Relaxed structures from a DFT study of hexafluorobutadiene adsorbed on hydroxylated monoclinic HfO2(-111), with 2.3 terminal OH, 2.3 bridging OH and 2.3 H2O per nm²

They can include metastable forms and reference structures, such as a clean host or a free molecule. Learned potentials proposed many of the starting structures, and made any amorphous part.

A slab (H24Hf36O84), relaxed in r2SCAN+rVV10 with the first 54 atoms held:
144
Lattice="11.8704 0 0 -4.9449 11.0328 0 0 0 28" pbc="T T F"
H 5.781 0.335 5.001
H 0.175 4.016 5.002
H 6.436 7.677 5
H 2.74 1.61 5.149
H 3.403 8.965 5.148
O 3.085 2.509 5.249
H 2.27 3.106 5.204
H 9.008 5.277 5.155
O -2.521 6.178 5.25
H 8.532 6.772 5.204
O 3.746 9.864 5.249
H 2.93 10.46 5.204
O 6.57 0.337 5.549
O 0.965 4.016 5.55
O 7.226 7.679 5.548
H 7.351 2.435 5.778
H 1.745 6.111 5.779
H -3.86 9.795 5.774
O 7.866 3.129 6.224
O 2.26 6.805 6.224
O -3.345 10.486 6.223
O 10.631 0.476 6.784
O 5.026 4.154 6.785
O -0.58 7.831 6.784
O 4.208 0.469 6.934
O -1.397 4.146 6.936
O 4.867 7.824 6.936
Hf 9.511 2.274 7.338
Hf 3.906 5.952 7.338
Hf -1.699 9.63 7.337
Hf 3.778 2.548 7.42
Hf -1.828 6.225 7.42
Hf 4.438 9.903 7.42
O 8.237 0.675 7.487
O 2.632 4.353 7.487
O -2.974 8.031 7.483
Hf 6.253 0.118 7.598
O 1.75 1.951 7.561
Hf 0.649 3.796 7.598
O 8.016 5.628 7.565
Hf 6.913 7.473 7.598
O 2.41 9.307 7.561
Hf 0.501 0.396 7.899
Hf 6.766 4.074 7.9
Hf 1.161 7.751 7.899
O 5.815 2.093 8.199
O 0.21 5.771 8.199
O 6.476 9.449 8.198
O -0.583 2.231 8.48
O 5.682 5.909 8.48
O 0.077 9.586 8.479
O 8.479 3.11 8.806
O 2.873 6.789 8.806
O -2.731 10.466 8.805
O 3.736 2.842 9.461
O -1.868 6.524 9.46
O 4.397 10.198 9.463
O 6.617 0.16 9.84
O 1.014 3.837 9.841
O 7.277 7.517 9.84
O 0.206 0.291 10.022
O 6.47 3.967 10.022
O 0.865 7.647 10.021
Hf 5.461 1.993 10.361
Hf -0.144 5.672 10.361
Hf 6.12 9.349 10.364
O 4.206 0.413 10.615
Hf -0.264 2.29 10.62
O -1.397 4.091 10.612
Hf 6.001 5.966 10.615
O 4.867 7.768 10.616
Hf 0.395 9.646 10.619
O 9.645 1.682 10.808
Hf 8.511 3.483 10.81
O 4.039 5.359 10.809
Hf 2.903 7.162 10.809
O -1.566 9.039 10.812
Hf -2.702 10.841 10.812
Hf 8.394 0.099 11.043
Hf 2.787 3.775 11.042
Hf -2.817 7.456 11.039
O 1.768 1.802 11.406
O 8.038 5.481 11.394
O 2.43 9.158 11.4
O 7.233 1.934 11.575
O 1.628 5.616 11.573
O -3.979 9.293 11.576
O 4.517 2.929 11.941
O -1.09 6.61 11.939
O 5.18 10.293 11.947
O -0.258 2.621 12.635
O 6.014 6.293 12.628
O 0.406 9.988 12.634
O 8.831 3.543 12.941
O 3.225 7.221 12.943
O -2.394 10.893 12.949
O 2.43 3.673 13.188
O -3.174 7.347 13.188
O 3.09 11.021 13.192
Hf 1.471 1.7 13.545
Hf 7.748 5.369 13.525
Hf 2.139 9.055 13.53
Hf 7.595 1.962 13.799
Hf 1.986 5.642 13.8
Hf -3.622 9.313 13.804
O 0.233 0.13 13.942
O 5.605 1.407 13.901
O 6.504 3.811 13.879
O -0.002 5.094 13.888
O 0.896 7.495 13.877
O 6.262 8.752 13.864
Hf 4.47 3.22 13.976
Hf -1.138 6.898 13.975
Hf 5.142 10.591 13.984
Hf -1.269 3.495 14.106
Hf 4.994 7.169 14.083
Hf -0.618 10.852 14.096
O 9.63 1.617 14.463
O 4.029 5.294 14.481
O -1.581 8.975 14.487
O 3.223 1.624 14.634
O 9.487 5.298 14.639
O 3.874 8.973 14.662
O 0.409 2.698 15.177
O 6.648 6.336 15.196
O 1.043 10.017 15.201
H 0.916 3.406 15.613
H 7.171 7.045 15.615
H 1.551 10.739 15.617
O 7.271 1.669 15.846
O 1.655 5.37 15.845
O -3.964 8.99 15.846
H 5.96 2.613 16.2
O 5.159 3.224 16.162
H 0.349 6.307 16.203
O -0.456 6.913 16.161
H 6.609 9.866 16.198
O 5.718 10.353 16.186
H 5.524 4.114 16.268
H -0.099 7.806 16.265
H 8.072 1.684 16.38
H 2.447 5.349 16.39
H -3.178 9.014 16.398
H 5.082 9.74 16.572
